Relaxed structures from a DFT study of the perfect 60° dislocation in ZnS (F-43m)

They can include metastable forms and reference structures, such as a clean host or a free molecule. Learned potentials proposed many of the starting structures, and made any amorphous part.

A clean dipole's atoms and cell (144 S and 144 Zn atoms), relaxed in r2SCAN:
288
Lattice="17.8441 -18.7485 -0.998 21.257 18.7485 0.998 0 0 7.6228" pbc="T T T"
S 17.968 -17.587 0.03
S 13.908 -14.462 0.196
S 20.425 -14.462 0.196
Zn 16.113 -13.66 0.205
Zn 22.63 -13.661 0.205
S 16.365 -11.337 0.362
S 22.882 -11.337 0.362
Zn 12.053 -10.535 0.371
Zn 18.57 -10.536 0.371
Zn 25.086 -10.536 0.371
S 12.305 -8.212 0.529
S 18.822 -8.212 0.529
S 25.339 -8.213 0.529
Zn 7.993 -7.411 0.538
Zn 14.509 -7.411 0.537
Zn 21.026 -7.411 0.538
Zn 27.543 -7.411 0.538
S 8.245 -5.087 0.694
S 14.762 -5.088 0.694
S 21.279 -5.088 0.695
S 27.795 -5.088 0.696
Zn 10.449 -4.286 0.703
Zn 16.966 -4.286 0.704
Zn 23.483 -4.287 0.704
Zn 30 -4.286 0.704
S 4.185 -1.963 0.861
S 10.701 -1.963 0.86
S 17.218 -1.963 0.861
S 23.735 -1.963 0.862
S 30.252 -1.963 0.862
S 36.769 -1.963 0.861
Zn 6.389 -1.161 0.87
Zn 12.906 -1.161 0.869
Zn 19.423 -1.162 0.87
Zn 25.94 -1.162 0.871
Zn 32.456 -1.161 0.87
S 6.641 1.162 1.027
S 13.158 1.162 1.026
S 19.675 1.162 1.027
S 26.192 1.162 1.028
S 32.709 1.162 1.028
Zn 2.329 1.963 1.037
Zn 8.846 1.963 1.036
Zn 15.363 1.963 1.036
Zn 21.879 1.963 1.036
Zn 28.396 1.963 1.037
Zn 34.913 1.963 1.037
S 9.098 4.287 1.193
S 15.615 4.287 1.193
S 22.132 4.287 1.194
S 28.649 4.287 1.194
Zn 11.303 5.088 1.202
Zn 17.819 5.088 1.202
Zn 24.336 5.088 1.203
Zn 30.853 5.088 1.203
S 11.555 7.411 1.36
S 18.072 7.411 1.36
S 24.588 7.411 1.36
S 31.105 7.412 1.36
Zn 13.759 8.212 1.369
Zn 20.276 8.213 1.369
Zn 26.793 8.213 1.369
S 14.012 10.536 1.527
S 20.528 10.536 1.527
S 27.045 10.536 1.526
Zn 16.216 11.337 1.536
Zn 22.733 11.338 1.535
S 16.468 13.661 1.693
S 22.985 13.661 1.693
Zn 18.673 14.462 1.702
Zn 25.19 14.462 1.702
Zn 16.915 -16.785 1.944
Zn 21.129 17.587 1.868
S 17.167 -14.462 2.102
Zn 19.371 -13.661 2.111
S 13.107 -11.337 2.268
S 19.623 -11.337 2.268
S 26.14 -11.337 2.268
Zn 15.311 -10.536 2.277
Zn 21.828 -10.536 2.277
S 9.047 -8.212 2.434
S 15.563 -8.212 2.434
S 22.08 -8.213 2.434
S 28.597 -8.213 2.435
Zn 11.251 -7.411 2.443
Zn 17.768 -7.411 2.443
Zn 24.285 -7.411 2.444
S 4.987 -5.087 2.6
S 11.503 -5.087 2.6
S 18.02 -5.088 2.6
S 24.537 -5.088 2.601
S 31.054 -5.088 2.601
Zn 7.191 -4.286 2.609
Zn 13.708 -4.286 2.609
Zn 20.225 -4.286 2.61
Zn 26.741 -4.287 2.61
Zn 33.258 -4.286 2.61
S 7.443 -1.963 2.766
S 13.96 -1.963 2.766
S 20.477 -1.963 2.767
S 26.994 -1.963 2.768
S 33.51 -1.963 2.767
Zn 3.131 -1.161 2.776
Zn 9.648 -1.161 2.775
Zn 16.164 -1.162 2.775
Zn 22.681 -1.162 2.776
Zn 29.198 -1.161 2.776
Zn 35.715 -1.161 2.776
S 3.383 1.162 2.933
S 9.9 1.162 2.932
S 16.417 1.162 2.932
S 22.933 1.162 2.933
S 29.45 1.162 2.933
S 35.967 1.162 2.933
Zn 5.587 1.963 2.942
Zn 12.105 1.963 2.941
Zn 18.621 1.963 2.942
Zn 25.138 1.963 2.942
Zn 31.655 1.964 2.942
S 5.84 4.287 3.099
S 12.357 4.287 3.099
S 18.873 4.287 3.099
S 25.39 4.287 3.099
S 31.907 4.287 3.099
Zn 8.044 5.088 3.108
Zn 14.561 5.088 3.108
Zn 21.078 5.088 3.108
Zn 27.595 5.088 3.108
Zn 34.111 5.088 3.109
S 14.813 7.411 3.266
S 21.33 7.411 3.266
S 27.847 7.412 3.266
Zn 10.501 8.213 3.275
Zn 17.018 8.213 3.275
Zn 23.535 8.213 3.275
Zn 30.051 8.213 3.275
S 17.27 10.536 3.433
S 23.787 10.536 3.432
Zn 12.958 11.337 3.442
Zn 19.475 11.338 3.441
Zn 25.991 11.338 3.441
S 19.727 13.661 3.599
Zn 21.931 14.462 3.607
S 17.968 -17.587 3.841
S 22.183 16.786 3.765
S 13.908 -14.462 4.007
S 20.425 -14.462 4.007
Zn 16.113 -13.66 4.016
Zn 22.63 -13.661 4.016
S 16.365 -11.337 4.174
S 22.882 -11.337 4.173
Zn 12.053 -10.535 4.183
Zn 18.57 -10.536 4.183
Zn 25.086 -10.536 4.182
S 12.305 -8.212 4.34
S 18.822 -8.212 4.34
S 25.339 -8.213 4.34
Zn 7.993 -7.411 4.349
Zn 14.509 -7.411 4.349
Zn 21.026 -7.411 4.349
Zn 27.543 -7.411 4.349
S 8.245 -5.087 4.506
S 14.762 -5.088 4.506
S 21.279 -5.088 4.506
S 27.795 -5.088 4.507
Zn 10.449 -4.286 4.515
Zn 16.966 -4.286 4.515
Zn 23.483 -4.287 4.516
Zn 30 -4.286 4.516
S 4.185 -1.963 4.672
S 10.701 -1.963 4.672
S 17.218 -1.963 4.672
S 23.735 -1.963 4.673
S 30.252 -1.963 4.673
S 36.769 -1.963 4.673
Zn 6.389 -1.161 4.681
Zn 12.906 -1.162 4.681
Zn 19.423 -1.162 4.682
Zn 25.94 -1.162 4.682
Zn 32.456 -1.161 4.682
S 6.641 1.162 4.839
S 13.158 1.162 4.838
S 19.675 1.162 4.838
S 26.192 1.162 4.839
S 32.709 1.162 4.839
Zn 2.329 1.963 4.848
Zn 8.846 1.963 4.847
Zn 15.363 1.963 4.847
Zn 21.879 1.963 4.848
Zn 28.396 1.963 4.848
Zn 34.913 1.963 4.848
S 9.098 4.287 5.005
S 15.615 4.287 5.005
S 22.132 4.287 5.005
S 28.649 4.287 5.005
Zn 11.303 5.088 5.014
Zn 17.819 5.088 5.014
Zn 24.336 5.088 5.014
Zn 30.853 5.088 5.014
S 11.555 7.411 5.172
S 18.072 7.411 5.172
S 24.588 7.411 5.171
S 31.105 7.412 5.172
Zn 13.759 8.212 5.181
Zn 20.276 8.213 5.18
Zn 26.793 8.213 5.18
S 14.012 10.536 5.339
S 20.528 10.536 5.338
S 27.045 10.536 5.338
Zn 16.216 11.337 5.347
Zn 22.733 11.338 5.347
S 16.468 13.661 5.505
S 22.985 13.661 5.504
Zn 18.673 14.462 5.513
Zn 25.19 14.462 5.513
Zn 21.129 17.587 5.68
Zn 16.915 -16.785 5.756
S 17.167 -14.462 5.913
Zn 19.371 -13.661 5.922
S 13.107 -11.337 6.079
S 19.623 -11.337 6.079
S 26.14 -11.337 6.079
Zn 15.311 -10.536 6.088
Zn 21.828 -10.536 6.088
S 9.046 -8.212 6.246
S 15.563 -8.212 6.246
S 22.08 -8.213 6.246
S 28.597 -8.213 6.246
Zn 11.251 -7.411 6.255
Zn 17.768 -7.411 6.255
Zn 24.285 -7.411 6.255
S 4.987 -5.088 6.412
S 11.503 -5.087 6.411
S 18.02 -5.088 6.412
S 24.537 -5.088 6.412
S 31.054 -5.088 6.413
Zn 7.191 -4.286 6.421
Zn 13.708 -4.286 6.42
Zn 20.225 -4.286 6.421
Zn 26.741 -4.287 6.422
Zn 33.258 -4.286 6.421
S 7.443 -1.963 6.578
S 13.96 -1.963 6.577
S 20.477 -1.963 6.578
S 26.994 -1.963 6.579
S 33.51 -1.963 6.578
Zn 3.131 -1.161 6.587
Zn 9.648 -1.162 6.586
Zn 16.164 -1.162 6.587
Zn 22.681 -1.162 6.588
Zn 29.198 -1.161 6.588
Zn 35.715 -1.161 6.587
S 3.383 1.162 6.745
S 9.9 1.162 6.744
S 16.417 1.162 6.744
S 22.933 1.162 6.745
S 29.45 1.162 6.745
S 35.967 1.162 6.745
Zn 5.588 1.963 6.753
Zn 12.104 1.963 6.753
Zn 18.621 1.963 6.753
Zn 25.138 1.963 6.754
Zn 31.655 1.964 6.754
S 5.84 4.287 6.911
S 12.357 4.287 6.91
S 18.873 4.287 6.91
S 25.39 4.287 6.911
S 31.907 4.287 6.911
Zn 8.044 5.088 6.92
Zn 14.561 5.088 6.919
Zn 21.078 5.088 6.92
Zn 27.595 5.088 6.92
Zn 34.112 5.088 6.92
S 14.813 7.411 7.077
S 21.33 7.411 7.077
S 27.847 7.412 7.077
Zn 10.501 8.213 7.086
Zn 17.018 8.213 7.086
Zn 23.535 8.213 7.086
Zn 30.051 8.213 7.086
S 17.27 10.536 7.244
S 23.787 10.536 7.243
Zn 12.958 11.337 7.253
Zn 19.475 11.338 7.253
Zn 25.991 11.338 7.253
S 19.727 13.661 7.41
Zn 21.931 14.462 7.419
S 22.183 16.786 7.576

A clean dipole's atoms and cell (144 S and 144 Zn atoms), relaxed in r2SCAN:
288
Lattice="16.5081 -18.6718 -1.909 23.103 18.6718 1.9186 0 0 7.6228" pbc="T T T"
S 14.561 -14.388 -0.021
S 21.163 -14.387 -0.019
Zn 16.761 -13.61 -0.02
S 10.159 -11.276 -0.02
S 16.761 -11.276 -0.019
S 23.363 -11.275 -0.017
Zn 12.359 -10.498 -0.02
Zn 18.961 -10.498 -0.018
Zn 25.563 -10.497 -0.016
S 12.359 -8.164 -0.019
S 18.961 -8.163 -0.017
S 25.563 -8.163 -0.016
Zn 7.957 -7.386 -0.019
Zn 14.559 -7.386 -0.018
Zn 21.161 -7.386 -0.016
Zn 27.763 -7.386 -0.015
S 7.957 -5.052 -0.019
S 14.559 -5.052 -0.017
S 21.161 -5.051 -0.015
S 27.763 -5.052 -0.014
Zn 10.158 -4.274 -0.018
Zn 16.759 -4.274 -0.016
Zn 23.361 -4.274 -0.014
Zn 29.963 -4.274 -0.013
S 3.555 -1.94 -0.019
S 10.157 -1.94 -0.017
S 16.759 -1.94 -0.015
S 23.361 -1.94 -0.013
S 29.963 -1.94 -0.012
S 36.565 -1.94 -0.01
Zn 5.756 -1.162 -0.018
Zn 12.357 -1.162 -0.016
Zn 18.959 -1.162 -0.014
Zn 25.561 -1.162 -0.013
Zn 32.163 -1.162 -0.011
S 15.662 -17.5 1.884
Zn 17.862 -16.722 1.885
S 17.862 -14.388 1.886
Zn 13.46 -13.61 1.885
Zn 20.062 -13.61 1.887
S 13.46 -11.276 1.886
S 20.062 -11.275 1.888
Zn 15.66 -10.498 1.887
Zn 22.262 -10.497 1.889
S 9.058 -8.164 1.886
S 15.66 -8.163 1.888
S 22.262 -8.163 1.889
S 28.863 -8.164 1.891
Zn 11.258 -7.386 1.887
Zn 17.86 -7.386 1.889
Zn 24.462 -7.385 1.89
S 4.656 -5.052 1.886
S 11.258 -5.052 1.888
S 17.86 -5.052 1.89
S 24.462 -5.051 1.891
S 31.064 -5.052 1.893
Zn 6.857 -4.274 1.887
Zn 13.458 -4.274 1.889
Zn 20.06 -4.274 1.89
Zn 26.662 -4.274 1.892
Zn 33.264 -4.274 1.894
S 6.856 -1.94 1.888
S 13.458 -1.94 1.89
S 20.06 -1.94 1.891
S 26.662 -1.94 1.893
S 33.264 -1.94 1.894
Zn 2.455 -1.162 1.887
Zn 9.056 -1.162 1.889
Zn 15.658 -1.162 1.891
Zn 22.26 -1.162 1.892
Zn 28.862 -1.162 1.894
Zn 35.464 -1.162 1.895
S 2.454 1.172 1.888
S 9.056 1.172 1.889
S 15.658 1.172 1.892
S 22.26 1.172 1.893
S 28.862 1.172 1.895
S 35.464 1.172 1.896
Zn 24.46 1.95 1.894
Zn 31.062 1.95 1.896
Zn 37.664 1.95 1.897
Zn 4.655 1.95 1.889
Zn 11.257 1.95 1.891
Zn 17.858 1.95 1.893
S 11.256 4.284 1.891
S 17.858 4.284 1.893
S 24.46 4.284 1.895
S 31.062 4.284 1.897
Zn 6.855 5.062 1.891
Zn 13.457 5.062 1.893
Zn 20.059 5.062 1.894
Zn 26.66 5.062 1.895
Zn 33.262 5.062 1.897
S 13.456 7.396 1.893
S 20.058 7.396 1.895
S 26.66 7.396 1.896
Zn 15.657 8.174 1.894
Zn 22.259 8.174 1.896
Zn 28.861 8.174 1.897
S 15.656 10.508 1.895
S 22.258 10.508 1.897
S 28.86 10.508 1.898
Zn 17.857 11.286 1.896
Zn 24.459 11.286 1.897
S 17.856 13.62 1.897
S 24.458 13.62 1.898
Zn 20.057 14.398 1.898
Zn 26.659 14.398 1.899
Zn 22.257 17.51 1.899
S 14.561 -14.388 3.791
S 21.163 -14.387 3.792
Zn 16.761 -13.61 3.791
S 10.159 -11.276 3.791
S 16.761 -11.276 3.792
S 23.363 -11.275 3.794
Zn 12.359 -10.498 3.792
Zn 18.961 -10.498 3.793
Zn 25.563 -10.497 3.795
S 12.359 -8.164 3.793
S 18.961 -8.163 3.794
S 25.563 -8.163 3.796
Zn 7.957 -7.386 3.792
Zn 14.559 -7.386 3.793
Zn 21.161 -7.386 3.795
Zn 27.763 -7.386 3.797
S 7.957 -5.052 3.793
S 14.559 -5.052 3.795
S 21.161 -5.051 3.796
S 27.763 -5.052 3.798
Zn 10.157 -4.274 3.794
Zn 16.759 -4.274 3.795
Zn 23.361 -4.274 3.797
Zn 29.963 -4.274 3.798
S 3.555 -1.94 3.793
S 10.157 -1.94 3.795
S 16.759 -1.94 3.796
S 23.361 -1.94 3.798
S 29.963 -1.94 3.799
S 36.565 -1.94 3.801
Zn 5.756 -1.162 3.793
Zn 12.357 -1.162 3.796
Zn 18.959 -1.162 3.797
Zn 25.561 -1.162 3.799
Zn 32.163 -1.162 3.8
S 5.755 1.172 3.795
S 12.357 1.172 3.797
S 18.959 1.172 3.798
S 25.561 1.172 3.799
S 32.163 1.172 3.801
Zn 21.159 1.95 3.799
Zn 34.363 1.95 3.802
Zn 7.955 1.95 3.795
Zn 14.557 1.95 3.797
Zn 27.761 1.95 3.8
S 7.955 4.285 3.797
S 14.557 4.284 3.798
S 21.159 4.284 3.8
S 27.761 4.284 3.801
S 34.363 4.284 3.803
Zn 10.156 5.062 3.797
Zn 16.758 5.062 3.799
Zn 23.36 5.062 3.8
Zn 29.962 5.062 3.802
S 10.155 7.396 3.798
S 16.757 7.396 3.8
S 23.359 7.396 3.801
S 29.961 7.396 3.803
Zn 12.356 8.174 3.799
Zn 18.958 8.174 3.801
Zn 25.56 8.174 3.802
Zn 32.161 8.174 3.804
S 18.957 10.508 3.802
S 25.559 10.507 3.803
Zn 14.556 11.286 3.801
Zn 21.158 11.286 3.803
Zn 27.76 11.286 3.804
S 21.157 13.62 3.803
Zn 23.358 14.398 3.804
S 23.357 16.732 3.805
S 15.662 -17.5 5.695
Zn 17.862 -16.722 5.696
S 17.862 -14.388 5.697
Zn 13.46 -13.61 5.696
Zn 20.062 -13.609 5.698
S 13.46 -11.276 5.697
S 20.062 -11.275 5.699
Zn 15.66 -10.498 5.698
Zn 22.262 -10.497 5.7
S 9.058 -8.164 5.698
S 15.66 -8.163 5.699
S 22.262 -8.163 5.701
S 28.863 -8.164 5.702
Zn 11.258 -7.386 5.698
Zn 17.86 -7.386 5.7
Zn 24.462 -7.385 5.702
S 4.656 -5.052 5.698
S 11.258 -5.052 5.699
S 17.86 -5.052 5.701
S 24.462 -5.051 5.703
S 31.064 -5.052 5.704
Zn 6.857 -4.274 5.698
Zn 13.458 -4.274 5.7
Zn 20.06 -4.274 5.702
Zn 26.662 -4.274 5.703
Zn 33.264 -4.274 5.705
S 6.856 -1.94 5.699
S 13.458 -1.94 5.701
S 20.06 -1.94 5.703
S 26.662 -1.94 5.705
S 33.264 -1.94 5.706
Zn 2.455 -1.162 5.699
Zn 9.057 -1.162 5.7
Zn 15.658 -1.162 5.702
Zn 22.26 -1.162 5.704
Zn 28.862 -1.162 5.705
Zn 35.464 -1.162 5.707
S 2.454 1.172 5.7
S 9.056 1.172 5.701
S 15.658 1.172 5.703
S 22.26 1.172 5.704
S 28.862 1.172 5.707
S 35.464 1.172 5.708
Zn 24.46 1.95 5.705
Zn 31.062 1.95 5.707
Zn 37.664 1.95 5.708
Zn 4.655 1.95 5.701
Zn 11.256 1.95 5.702
Zn 17.858 1.95 5.704
S 11.256 4.284 5.703
S 17.858 4.284 5.705
S 24.46 4.284 5.706
S 31.062 4.284 5.708
Zn 6.855 5.062 5.702
Zn 13.456 5.062 5.704
Zn 20.059 5.062 5.706
Zn 26.66 5.062 5.707
Zn 33.262 5.062 5.709
S 13.456 7.396 5.705
S 20.058 7.396 5.707
S 26.66 7.396 5.708
Zn 15.657 8.174 5.706
Zn 22.259 8.174 5.707
Zn 28.861 8.174 5.709
S 15.656 10.508 5.707
S 22.258 10.507 5.708
S 28.86 10.508 5.71
Zn 17.857 11.286 5.708
Zn 24.459 11.286 5.709
S 17.856 13.62 5.708
S 24.458 13.62 5.71
Zn 20.057 14.398 5.709
Zn 26.659 14.398 5.71
Zn 22.257 17.51 5.711
S 5.755 1.172 7.606
S 12.357 1.172 7.608
S 18.959 1.172 7.61
S 25.561 1.172 7.611
S 32.163 1.172 7.613
Zn 7.956 1.95 7.607
Zn 21.159 1.95 7.61
Zn 34.363 1.95 7.613
Zn 14.557 1.95 7.609
Zn 27.761 1.95 7.612
S 7.955 4.284 7.608
S 14.557 4.284 7.61
S 21.159 4.284 7.611
S 27.761 4.284 7.613
S 34.363 4.284 7.614
Zn 10.156 5.062 7.609
Zn 16.758 5.062 7.611
Zn 23.36 5.062 7.612
Zn 29.962 5.062 7.614
S 10.155 7.396 7.61
S 16.757 7.396 7.612
S 23.359 7.396 7.613
S 29.961 7.396 7.614
Zn 12.356 8.174 7.611
Zn 18.958 8.174 7.612
Zn 25.56 8.174 7.614
Zn 32.161 8.174 7.615
S 18.957 10.508 7.613
S 25.559 10.507 7.615
Zn 14.556 11.286 7.612
Zn 21.158 11.286 7.614
Zn 27.76 11.286 7.615
S 21.157 13.62 7.615
Zn 23.358 14.398 7.616
S 23.357 16.732 7.617

A clean dipole's atoms and cell (144 S and 144 Zn atoms), relaxed in r2SCAN:
288
Lattice="18.2231 -18.6531 -0.9711 21.6056 18.6531 0.9711 0 0 7.6228" pbc="T T T"
Zn 5.913 -1.159 0.05
Zn 12.551 -1.159 0.05
S 3.724 -1.939 0.065
S 10.362 -1.94 0.064
S 17 -1.939 0.065
S 23.638 -1.94 0.065
S 30.276 -1.939 0.065
S 36.914 -1.939 0.065
Zn 19.189 -1.159 0.05
Zn 25.828 -1.159 0.05
Zn 32.466 -1.159 0.05
S 8.42 -5.048 0.22
S 15.058 -5.048 0.22
S 21.697 -5.048 0.22
S 28.335 -5.048 0.221
Zn 10.61 -4.268 0.206
Zn 17.248 -4.268 0.206
Zn 23.886 -4.268 0.206
Zn 30.524 -4.268 0.206
S 13.117 -8.157 0.376
S 19.755 -8.157 0.376
S 26.393 -8.157 0.376
Zn 8.668 -7.377 0.362
Zn 15.306 -7.377 0.361
Zn 21.945 -7.377 0.362
Zn 28.583 -7.377 0.362
S 11.176 -11.266 0.532
S 17.814 -11.266 0.532
S 24.452 -11.266 0.532
Zn 13.365 -10.486 0.517
Zn 20.003 -10.486 0.517
Zn 26.641 -10.486 0.517
S 15.872 -14.375 0.688
S 22.51 -14.375 0.688
Zn 18.062 -13.594 0.673
Zn 20.881 17.494 1.021
S 16.75 13.605 1.192
S 23.388 13.605 1.192
Zn 18.939 14.385 1.177
Zn 25.577 14.385 1.177
S 14.808 10.496 1.347
S 21.446 10.496 1.347
S 28.085 10.496 1.347
Zn 16.998 11.276 1.333
Zn 23.636 11.276 1.333
S 12.867 7.387 1.503
S 19.505 7.387 1.503
S 26.143 7.387 1.503
Zn 15.056 8.167 1.489
Zn 21.695 8.167 1.489
Zn 28.333 8.167 1.488
Zn 6.477 5.059 1.644
Zn 13.115 5.059 1.644
Zn 19.753 5.059 1.644
Zn 26.391 5.059 1.644
Zn 33.029 5.059 1.644
S 10.926 4.278 1.659
S 17.564 4.278 1.659
S 24.202 4.278 1.659
S 30.84 4.278 1.659
S 2.346 1.169 1.815
S 8.984 1.169 1.814
S 15.622 1.169 1.815
S 22.26 1.169 1.815
S 28.899 1.17 1.815
S 35.537 1.17 1.815
Zn 4.535 1.95 1.8
Zn 11.173 1.95 1.8
Zn 17.812 1.95 1.8
Zn 24.45 1.95 1.8
Zn 31.088 1.95 1.8
Zn 37.726 1.95 1.8
S 7.043 -1.939 1.97
S 13.681 -1.939 1.97
S 20.319 -1.94 1.97
S 26.957 -1.939 1.971
S 33.595 -1.939 1.971
Zn 2.594 -1.159 1.956
Zn 9.232 -1.159 1.956
Zn 15.87 -1.159 1.956
Zn 22.508 -1.159 1.956
Zn 29.147 -1.159 1.956
Zn 35.785 -1.159 1.956
S 5.101 -5.048 2.126
S 11.739 -5.048 2.126
S 18.378 -5.048 2.126
S 25.016 -5.048 2.126
S 31.654 -5.048 2.126
Zn 7.291 -4.268 2.111
Zn 13.929 -4.268 2.111
Zn 20.567 -4.268 2.112
Zn 27.205 -4.268 2.112
Zn 33.843 -4.268 2.112
S 9.798 -8.157 2.282
S 16.436 -8.157 2.282
S 23.074 -8.157 2.282
S 29.712 -8.157 2.282
Zn 11.987 -7.377 2.267
Zn 18.626 -7.377 2.267
Zn 25.264 -7.377 2.267
S 14.495 -11.266 2.438
S 21.133 -11.266 2.438
Zn 16.684 -10.486 2.423
Zn 23.322 -10.486 2.423
S 19.191 -14.375 2.593
Zn 14.743 -13.594 2.579
Zn 21.381 -13.595 2.579
S 17.25 -17.484 2.749
Zn 19.439 -16.703 2.735
S 22.01 16.714 2.941
S 20.069 13.605 3.097
Zn 22.258 14.385 3.083
Zn 13.679 11.276 3.239
Zn 20.317 11.276 3.238
Zn 26.955 11.276 3.238
S 18.127 10.496 3.253
S 24.766 10.496 3.253
S 9.548 7.387 3.409
S 16.186 7.387 3.409
S 22.824 7.387 3.409
S 29.462 7.387 3.409
Zn 11.737 8.167 3.394
Zn 18.376 8.167 3.394
Zn 25.014 8.167 3.394
Zn 31.652 8.168 3.394
Zn 9.796 5.059 3.55
Zn 16.434 5.059 3.55
S 7.606 4.278 3.564
S 14.245 4.278 3.564
S 20.883 4.278 3.565
S 27.521 4.278 3.565
S 34.159 4.278 3.565
Zn 23.072 5.059 3.55
Zn 29.71 5.059 3.55
S 5.665 1.17 3.72
S 12.303 1.169 3.72
S 18.941 1.169 3.72
S 25.58 1.169 3.721
S 32.218 1.17 3.72
Zn 7.855 1.949 3.706
Zn 14.493 1.95 3.705
Zn 21.131 1.95 3.706
Zn 27.769 1.95 3.706
Zn 34.407 1.95 3.706
S 3.724 -1.939 3.876
S 10.362 -1.939 3.876
S 17 -1.939 3.876
S 23.638 -1.94 3.876
S 30.276 -1.939 3.876
S 36.914 -1.939 3.876
Zn 5.913 -1.159 3.861
Zn 12.551 -1.159 3.861
Zn 19.189 -1.159 3.862
Zn 25.828 -1.159 3.862
Zn 32.466 -1.159 3.862
S 8.42 -5.048 4.032
S 15.058 -5.048 4.032
S 21.697 -5.048 4.032
S 28.335 -5.048 4.032
Zn 10.61 -4.268 4.017
Zn 17.248 -4.268 4.017
Zn 23.886 -4.268 4.017
Zn 30.524 -4.268 4.017
S 13.117 -8.157 4.188
S 19.755 -8.157 4.188
S 26.393 -8.157 4.188
Zn 8.668 -7.377 4.173
Zn 15.306 -7.377 4.173
Zn 21.945 -7.377 4.173
Zn 28.583 -7.377 4.173
S 11.176 -11.266 4.343
S 17.814 -11.266 4.343
S 24.452 -11.266 4.343
Zn 13.365 -10.486 4.329
Zn 20.003 -10.486 4.329
Zn 26.641 -10.486 4.329
S 15.872 -14.375 4.499
S 22.51 -14.375 4.499
Zn 18.062 -13.595 4.484
Zn 20.881 17.494 4.832
S 16.75 13.605 5.003
S 23.388 13.605 5.003
Zn 18.939 14.385 4.988
Zn 25.577 14.385 4.988
Zn 16.998 11.276 5.144
Zn 23.636 11.276 5.144
S 14.808 10.496 5.159
S 21.446 10.496 5.159
S 28.085 10.496 5.159
S 12.867 7.387 5.315
S 19.505 7.387 5.315
S 26.143 7.387 5.315
Zn 15.056 8.167 5.3
Zn 21.695 8.167 5.3
Zn 28.333 8.168 5.3
S 10.926 4.278 5.47
S 17.564 4.278 5.47
S 24.202 4.278 5.47
S 30.84 4.278 5.47
Zn 6.477 5.059 5.455
Zn 13.115 5.059 5.456
Zn 19.753 5.059 5.456
Zn 26.391 5.059 5.456
Zn 33.029 5.059 5.456
S 2.346 1.169 5.626
S 8.985 1.17 5.626
S 15.622 1.17 5.626
S 22.26 1.169 5.626
S 28.899 1.17 5.626
S 35.537 1.17 5.626
Zn 4.535 1.95 5.611
Zn 11.174 1.95 5.611
Zn 17.812 1.95 5.612
Zn 24.45 1.95 5.612
Zn 31.088 1.95 5.612
Zn 37.726 1.95 5.611
S 7.043 -1.939 5.782
S 13.681 -1.939 5.782
S 20.319 -1.94 5.782
S 26.957 -1.939 5.782
S 33.595 -1.939 5.782
Zn 2.594 -1.159 5.767
Zn 9.232 -1.159 5.767
Zn 15.87 -1.159 5.767
Zn 22.508 -1.159 5.767
Zn 29.147 -1.159 5.767
Zn 35.785 -1.159 5.767
S 5.101 -5.048 5.938
S 11.739 -5.048 5.937
S 18.378 -5.048 5.938
S 25.016 -5.048 5.938
S 31.654 -5.048 5.938
Zn 7.291 -4.268 5.923
Zn 13.929 -4.268 5.923
Zn 20.567 -4.268 5.923
Zn 27.205 -4.268 5.923
Zn 33.843 -4.268 5.923
S 9.798 -8.157 6.093
S 16.436 -8.157 6.093
S 23.074 -8.157 6.093
S 29.713 -8.157 6.093
Zn 11.987 -7.377 6.079
Zn 18.626 -7.377 6.079
Zn 25.264 -7.377 6.079
S 14.495 -11.266 6.249
S 21.133 -11.266 6.249
Zn 16.684 -10.486 6.234
Zn 23.322 -10.486 6.234
S 19.191 -14.375 6.405
Zn 14.743 -13.594 6.39
Zn 21.381 -13.595 6.39
Zn 19.439 -16.703 6.546
S 17.25 -17.484 6.561
S 22.01 16.714 6.753
S 20.069 13.605 6.909
Zn 22.258 14.385 6.894
Zn 13.679 11.276 7.05
Zn 20.317 11.276 7.05
Zn 26.955 11.276 7.05
S 18.127 10.496 7.065
S 24.766 10.496 7.064
S 9.548 7.387 7.22
S 16.186 7.387 7.22
S 22.824 7.387 7.22
S 29.462 7.387 7.22
Zn 11.738 8.168 7.206
Zn 18.376 8.167 7.206
Zn 25.014 8.167 7.206
Zn 31.652 8.168 7.206
S 7.607 4.279 7.376
S 14.245 4.278 7.376
S 20.883 4.278 7.376
S 27.521 4.278 7.376
S 34.159 4.278 7.376
Zn 9.796 5.059 7.361
Zn 16.434 5.059 7.361
Zn 23.072 5.059 7.361
Zn 29.71 5.059 7.362
S 5.665 1.169 7.532
S 12.304 1.17 7.532
S 18.941 1.169 7.532
S 25.58 1.169 7.532
S 32.218 1.17 7.532
Zn 14.493 1.95 7.517
Zn 21.131 1.95 7.517
Zn 27.769 1.95 7.517
Zn 34.407 1.95 7.517
Zn 7.854 1.95 7.517
